Relaxed surfaces of RaCa2La9Cu6N12 (Amm2)

Miller indices refer to the conventional cell with roughly a = 16.0 Å, b = 5.4 Å, c = 12.2 Å. A slab's termination, or an adsorbate's site, needn't be the most stable one. Unless it was free, the lattice is the bulk crystal's, which may come from another functional.

A (100) slab with Ca2Cu4La7N10Ra3 beyond the crystal's formula (Ca8Cu22La34N46Ra6), relaxed in r2SCAN:
116
Lattice="6.6629 0 0 2.33 9.8338 0 0 0 48.0382" pbc="T T F"
Ra 5.668 3.002 7.895
Ra 3.219 6.766 7.881
N 4.443 4.889 9.072
La 2.795 4.145 10.728
La 6.105 5.657 10.686
La 1.685 0.733 10.773
N 7.197 3.133 10.766
N 1.68 6.653 10.764
La 7.229 9.053 10.833
N 3.783 1.632 10.908
Cu 5.494 2.347 10.911
Cu 3.355 7.423 10.903
N 5.099 8.15 10.887
N 1.58 0.701 13.273
Cu 4.37 4.867 13.347
N 6.076 5.607 13.316
N 7.176 9.014 13.329
Ca 3.754 1.666 13.4
La 7.161 3.175 13.353
N 2.66 4.128 13.354
Ca 1.593 6.559 13.356
La 4.994 8.057 13.407
Cu 8.877 9.778 13.356
La 1.625 0.724 16.006
N 3.794 1.672 15.975
Cu 5.5 2.42 15.986
N 7.239 3.184 16.002
La 2.785 4.168 15.991
La 6.128 5.628 16.001
N 1.628 6.594 15.973
Cu 3.33 7.343 16
N 5.072 8.107 16.023
La 7.284 9.077 16.004
N 1.587 0.7 18.606
Ca 3.765 1.661 18.602
La 7.178 3.163 18.628
N 2.669 4.115 18.619
Cu 4.381 4.866 18.621
N 6.083 5.612 18.613
Ca 1.598 6.575 18.606
La 5.011 8.078 18.629
N 7.168 9.03 18.617
Cu 8.879 9.784 18.62
N 3.83 1.691 21.073
N 1.664 6.609 21.075
Cu 5.544 2.443 21.16
La 2.795 4.168 21.207
Cu 3.378 7.361 21.161
La 7.292 9.085 21.207
La 1.669 0.735 21.287
N 7.274 3.203 21.288
La 6.165 5.652 21.289
N 5.107 8.121 21.29
N 1.58 0.693 24.019
Ra 4.084 1.799 24.019
La 7.27 3.202 24.019
N 2.666 4.11 24.019
Cu 4.404 4.875 24.019
N 6.074 5.608 24.019
Ra 1.915 6.715 24.019
La 5.106 8.121 24.019
N 7.164 9.028 24.019
Cu 8.903 9.793 24.019
La 6.165 5.652 26.749
N 5.107 8.121 26.748
La 1.669 0.735 26.752
N 7.274 3.203 26.75
La 2.795 4.168 26.832
La 7.292 9.085 26.831
Cu 5.544 2.443 26.878
Cu 3.378 7.361 26.877
N 3.83 1.691 26.965
N 1.664 6.609 26.963
N 1.587 0.7 29.432
Ca 3.765 1.661 29.437
La 7.178 3.163 29.41
N 2.669 4.115 29.419
Cu 4.381 4.866 29.417
N 6.083 5.612 29.425
Ca 1.598 6.575 29.432
La 5.011 8.078 29.409
N 7.168 9.03 29.421
Cu 8.879 9.784 29.418
La 1.625 0.724 32.033
N 7.239 3.184 32.036
La 2.785 4.168 32.047
La 6.128 5.628 32.037
Cu 3.33 7.343 32.038
N 5.072 8.107 32.015
La 7.284 9.077 32.034
N 3.794 1.672 32.064
Cu 5.5 2.42 32.052
N 1.628 6.594 32.065
Ca 3.754 1.666 34.638
La 4.994 8.057 34.631
La 7.161 3.175 34.686
N 2.66 4.128 34.685
Cu 4.37 4.867 34.691
N 6.076 5.607 34.722
Ca 1.593 6.559 34.682
N 7.176 9.014 34.71
Cu 8.877 9.778 34.682
N 1.58 0.701 34.765
N 3.783 1.632 37.131
Cu 5.494 2.347 37.128
Cu 3.355 7.423 37.135
N 5.099 8.15 37.151
La 7.229 9.053 37.205
La 1.685 0.733 37.265
N 7.197 3.133 37.272
La 2.795 4.145 37.31
N 1.68 6.653 37.274
La 6.105 5.657 37.352
N 4.443 4.889 38.966
Ra 5.668 3.002 40.144
Ra 3.219 6.766 40.157

A (100) slab with Ca2Cu4La7N10Ra beyond the crystal's formula (Ca8Cu22La34N46Ra4), relaxed in r2SCAN:
114
Lattice="5.373 0 0 0 12.1945 0 0 0 48.0382" pbc="T T F"
Ra 0 6.097 8.187
N 2.687 6.081 9.088
La 2.687 4.295 10.712
La 2.687 7.858 10.683
N 2.687 1.838 10.816
La 0 1.884 10.759
La 0 10.265 10.839
N 2.687 10.299 10.836
Cu 2.687 12.148 10.751
N 0 4.18 10.862
N 0 7.93 10.854
Cu 0 6.035 11.078
N 0 1.761 13.201
La 2.687 1.758 13.328
N 0 10.225 13.284
Ca 2.687 10.222 13.349
Cu 0 12.094 13.318
Ca 0 4.129 13.4
N 2.687 4.118 13.387
Cu 2.687 5.981 13.37
La 0 7.845 13.422
N 2.687 7.838 13.388
La 0 1.796 15.997
N 2.687 1.836 16.006
N 0 4.168 15.98
La 2.687 4.244 15.987
Cu 0 6.029 16.014
N 0 7.934 16.024
La 2.687 7.909 16.004
N 2.687 10.272 15.97
La 0 10.359 16
Cu 2.687 12.134 15.972
N 0 1.76 18.589
La 2.687 1.771 18.621
Ca 0 4.136 18.6
N 2.687 4.125 18.627
Cu 2.687 5.995 18.627
La 0 7.871 18.632
N 2.687 7.854 18.637
N 0 10.229 18.607
Ca 2.687 10.241 18.603
Cu 0 12.097 18.614
N 0 4.212 21.075
N 2.687 10.313 21.075
La 2.687 4.264 21.205
Cu 0 6.084 21.162
La 0 10.364 21.206
Cu 2.687 12.184 21.158
La 0 1.85 21.283
N 2.687 1.878 21.288
La 2.687 7.949 21.287
N 0 7.975 21.291
N 0 1.749 24.019
La 2.687 1.875 24.019
N 2.687 4.122 24.019
Ra 0 4.485 24.019
Cu 2.687 6.021 24.019
N 2.687 7.844 24.019
La 0 7.971 24.019
N 0 10.221 24.019
Ra 2.687 10.585 24.019
Cu 0 12.12 24.019
N 2.687 1.878 26.75
N 0 7.975 26.747
La 0 1.85 26.755
La 2.687 4.264 26.833
La 2.687 7.949 26.751
La 0 10.364 26.832
Cu 0 6.084 26.876
Cu 2.687 12.184 26.88
N 0 4.212 26.963
N 2.687 10.313 26.963
N 0 1.76 29.45
La 2.687 1.771 29.417
Ca 0 4.136 29.438
N 2.687 4.125 29.411
Cu 2.687 5.995 29.411
La 0 7.871 29.406
N 2.687 7.854 29.402
N 0 10.229 29.431
Ca 2.687 10.241 29.435
Cu 0 12.097 29.424
La 0 1.796 32.041
N 2.687 1.836 32.032
Cu 0 6.029 32.025
N 0 7.934 32.014
La 2.687 7.909 32.034
La 0 10.359 32.038
N 0 4.168 32.059
La 2.687 4.244 32.051
N 2.687 10.272 32.068
Cu 2.687 12.134 32.066
Ca 0 4.129 34.639
La 0 7.845 34.616
N 2.687 7.838 34.65
La 2.687 1.758 34.71
N 2.687 4.118 34.651
Cu 2.687 5.981 34.668
Ca 2.687 10.222 34.689
Cu 0 12.094 34.72
N 0 1.761 34.837
N 0 10.225 34.754
Cu 0 6.035 36.96
N 2.687 1.838 37.222
N 0 4.18 37.176
N 0 7.93 37.184
La 0 10.265 37.199
N 2.687 10.299 37.203
La 0 1.884 37.279
La 2.687 4.295 37.327
Cu 2.687 12.148 37.288
La 2.687 7.858 37.356
N 2.687 6.081 38.95
Ra 0 6.097 39.852
